Relaxed structures: 4H SiC(11-20) on Cmc21 Si2N2O(100)

1 cell of SiC(11-20) on 2 of Si2N2O(100), with [1-100] along [010]; the film is strained by +3.1% and −3.6% in the plane and −0.1% along its normal. The learned potential PET-MAD placed the film on the substrate, for up to three pairs of terminations. DFT then relaxed up to 6 Å on each side of the interface, with the rest of the substrate held and the rest of the film rigid, and the same atoms of each slab alone.

The interface (48 C, 40 N, 20 O and 88 Si atoms), relaxed in r2SCAN+rVV10:
196
Lattice="0 5.4893 0 -9.6977 0 0 0 0 53.76" pbc="T T F"
O -9.358 1.614 6.843
O -4.509 1.614 6.843
Si -9.64 1.877 8.312
Si -4.791 1.877 8.312
N -6.482 2.065 8.884
N -1.633 2.065 8.884
N -8.938 3.452 8.908
Si -7.298 3.494 8.871
N -4.09 3.452 8.908
Si -2.449 3.494 8.871
N -6.495 4.841 9.402
N -1.646 4.841 9.402
N -8.952 0.736 9.5
N -4.103 0.736 9.5
Si -7.286 0.851 9.803
Si -2.437 0.851 9.803
Si -9.667 4.72 9.811
Si -4.818 4.72 9.811
O -6.991 1.145 11.375
O -2.143 1.145 11.375
O -9.474 4.321 11.376
O -4.625 4.321 11.376
Si -7.274 0.83 12.945
Si -2.425 0.83 12.945
Si -4.85 4.659 12.945
Si -0.001 4.659 12.945
N -8.948 0.682 13.307
N -4.1 0.682 13.307
N -6.524 4.807 13.307
N -1.675 4.807 13.307
N -6.524 2.062 13.884
N -1.675 2.062 13.884
N -8.948 3.427 13.884
N -4.1 3.427 13.884
Si -4.85 1.915 14.246
Si -0.001 1.915 14.246
Si -7.274 3.575 14.246
Si -2.425 3.575 14.246
O -9.443 1.574 15.814
O -4.594 1.574 15.814
O -7.019 3.915 15.814
O -2.17 3.915 15.814
Si -4.85 1.915 17.382
Si -0.001 1.915 17.382
Si -7.274 3.575 17.382
Si -2.425 3.575 17.382
N -6.524 2.062 17.744
N -1.675 2.062 17.744
N -8.948 3.427 17.744
N -4.1 3.427 17.744
N -8.948 0.682 18.321
N -4.1 0.682 18.321
N -6.524 4.807 18.321
N -1.675 4.807 18.321
Si -7.274 0.83 18.683
Si -2.425 0.83 18.683
Si -4.85 4.659 18.683
Si -0.001 4.659 18.683
O -7.019 1.171 20.251
O -2.17 1.171 20.251
O -9.443 4.319 20.251
O -4.594 4.319 20.251
Si -7.274 0.83 21.819
Si -2.425 0.83 21.819
Si -4.85 4.659 21.819
Si -0.001 4.659 21.819
N -8.948 0.682 22.181
N -4.1 0.682 22.181
N -6.524 4.807 22.181
N -1.675 4.807 22.181
N -6.524 2.062 22.758
N -1.675 2.062 22.758
N -8.948 3.427 22.758
N -4.1 3.427 22.758
Si -4.85 1.915 23.12
Si -0.001 1.915 23.12
Si -7.274 3.575 23.12
Si -2.425 3.575 23.12
O -4.561 1.54 24.674
O -9.337 1.684 24.688
O -7.116 3.861 24.705
O -2.175 3.924 24.68
Si -2.357 3.489 26.236
Si -4.78 1.809 26.26
Si -9.636 1.907 26.269
Si -7.25 3.508 26.285
N -1.629 1.957 26.487
N -6.45 2.012 26.611
N -4.006 3.295 26.667
N -8.884 3.369 26.881
N -8.867 0.621 27.085
N -6.419 4.738 27.087
N -4.046 0.521 27.159
N -1.571 4.705 27.153
Si -7.198 0.728 27.429
Si -2.366 0.707 27.414
Si -4.797 4.492 27.652
Si -9.653 4.729 27.734
O -2.002 1 28.938
O -7.024 0.847 29.032
C -9.377 4.995 29.774
Si -5.09 3.43 29.892
C -2.182 3.406 30.135
Si -7.574 5.252 30.136
C -4.535 1.729 30.201
Si -2.758 1.69 30.195
Si -0.467 3.472 30.311
C -6.862 3.594 30.277
Si -0.339 0.595 31.482
C -9.412 2.384 31.55
C -2.16 0.64 31.624
Si -5.193 0.709 31.554
Si -7.56 2.493 31.587
Si -2.766 4.347 31.561
C -4.631 4.382 31.569
C -7.047 0.69 31.659
C -4.611 1.586 33.142
Si -2.755 1.57 33.141
Si -5.176 3.407 33.102
C -2.193 3.39 33.135
Si -0.349 3.353 33.127
C -9.455 5.161 33.056
Si -7.601 5.209 33.145
C -7.024 3.4 33.155
Si -0.337 0.611 34.633
C -9.46 2.428 34.649
C -7.034 0.64 34.678
Si -5.183 0.649 34.66
C -2.177 0.635 34.669
Si -7.606 2.452 34.665
C -4.613 4.326 34.657
Si -2.761 4.311 34.662
C -4.615 1.574 36.194
Si -2.76 1.566 36.194
C -7.029 3.378 36.195
Si -5.18 3.391 36.194
C -2.181 3.381 36.194
Si -0.331 3.368 36.195
C -9.463 5.182 36.195
Si -7.609 5.193 36.194
C -7.029 0.633 37.73
Si -5.18 0.646 37.729
C -2.181 0.637 37.73
Si -0.331 0.623 37.73
C -9.463 2.437 37.73
Si -7.609 2.449 37.73
C -4.615 4.319 37.73
Si -2.76 4.31 37.729
C -4.615 1.574 39.265
Si -2.76 1.566 39.265
C -7.029 3.378 39.266
Si -5.18 3.391 39.265
C -2.181 3.381 39.265
Si -0.331 3.368 39.266
C -9.463 5.182 39.266
Si -7.609 5.193 39.265
C -7.029 0.633 40.801
Si -5.18 0.646 40.8
C -2.181 0.637 40.801
Si -0.331 0.623 40.801
C -9.463 2.437 40.801
Si -7.609 2.449 40.801
C -4.615 4.319 40.801
Si -2.76 4.31 40.8
C -4.612 1.574 42.335
Si -2.758 1.564 42.338
C -7.026 3.382 42.331
Si -5.178 3.387 42.333
C -2.179 3.378 42.33
Si -0.33 3.371 42.332
C -9.461 5.184 42.335
Si -7.608 5.195 42.339
Si -7.612 2.451 43.849
Si -2.762 4.31 43.848
C -7.031 0.632 43.88
Si -5.178 0.633 43.856
C -2.182 0.64 43.881
Si -0.329 0.638 43.855
C -9.465 2.455 43.865
C -4.615 4.305 43.866
C -4.596 1.574 45.419
C -7.009 3.399 45.411
Si -5.17 3.366 45.438
C -2.16 3.363 45.409
Si -0.321 3.395 45.437
C -9.444 5.188 45.42
Si -2.756 1.564 45.462
Si -7.603 5.199 45.465
Si -5.286 0.436 46.711
Si -0.439 0.836 46.711
Si -7.699 2.25 46.674
Si -2.851 4.511 46.674
C -9.413 2.442 46.875
C -4.564 4.318 46.877
C -2.156 0.619 46.951
C -7.003 0.653 46.952

The strained slab of 4H SiC(11-20) alone (48 C and 48 Si atoms), relaxed in r2SCAN+rVV10:
96
Lattice="0 5.4893 0 -9.6977 0 0 0 0 30.24" pbc="T T F"
C -6.995 3.403 6.64
C -2.147 3.379 6.64
C -4.548 1.596 6.74
C -9.398 5.186 6.74
Si -2.834 1.767 6.933
Si -5.268 3.214 6.869
Si -0.42 3.568 6.869
Si -7.683 5.015 6.933
Si -7.591 2.47 8.137
Si -2.742 4.313 8.137
Si -5.156 0.64 8.179
C -2.148 0.626 8.206
C -6.997 0.667 8.205
Si -0.308 0.654 8.179
C -9.435 2.452 8.185
C -4.587 4.33 8.185
C -7.022 3.384 9.734
C -2.173 3.4 9.734
C -4.603 1.569 9.754
Si -2.752 1.577 9.761
Si -5.174 3.386 9.753
Si -0.325 3.397 9.753
C -9.452 5.214 9.754
Si -7.601 5.207 9.761
C -7.016 0.649 11.285
C -2.167 0.645 11.285
Si -0.32 0.638 11.284
Si -5.169 0.656 11.283
C -9.45 2.454 11.277
Si -7.597 2.466 11.274
C -4.601 4.33 11.277
Si -2.748 4.318 11.273
C -4.604 1.587 12.816
Si -2.75 1.578 12.816
C -7.019 3.391 12.817
Si -5.169 3.404 12.816
C -2.17 3.394 12.816
Si -0.321 3.38 12.817
C -9.453 5.194 12.817
Si -7.598 5.206 12.816
C -7.019 0.646 14.352
C -2.17 0.649 14.352
Si -0.321 0.636 14.352
Si -5.169 0.659 14.352
C -9.453 2.45 14.352
Si -7.598 2.462 14.352
C -4.604 4.332 14.352
Si -2.75 4.323 14.352
C -4.604 1.587 15.887
Si -2.75 1.578 15.887
C -7.019 3.391 15.888
Si -5.169 3.404 15.887
C -2.17 3.394 15.887
Si -0.321 3.38 15.888
C -9.453 5.194 15.888
Si -7.598 5.206 15.887
C -7.019 0.646 17.423
C -2.17 0.649 17.423
Si -0.321 0.636 17.423
Si -5.169 0.659 17.423
C -9.453 2.45 17.423
Si -7.598 2.462 17.423
C -4.604 4.332 17.423
Si -2.75 4.323 17.423
C -4.601 1.586 18.957
Si -2.748 1.577 18.96
C -7.016 3.394 18.953
Si -5.167 3.4 18.955
C -2.168 3.391 18.952
Si -0.319 3.384 18.954
C -9.451 5.197 18.957
Si -7.597 5.208 18.961
C -7.021 0.645 20.502
Si -5.168 0.645 20.478
C -2.172 0.653 20.503
Si -0.319 0.65 20.477
C -9.455 2.468 20.487
Si -7.602 2.463 20.471
C -4.605 4.318 20.488
Si -2.752 4.323 20.47
C -4.585 1.586 22.041
C -6.999 3.412 22.033
C -2.15 3.375 22.031
C -9.433 5.201 22.042
Si -2.745 1.577 22.084
Si -5.159 3.379 22.06
Si -0.31 3.408 22.059
Si -7.593 5.211 22.087
Si -5.276 0.449 23.333
Si -0.429 0.849 23.333
Si -7.689 2.263 23.296
Si -2.84 4.523 23.296
C -9.402 2.454 23.497
C -4.553 4.331 23.499
C -2.146 0.632 23.573
C -6.993 0.665 23.574
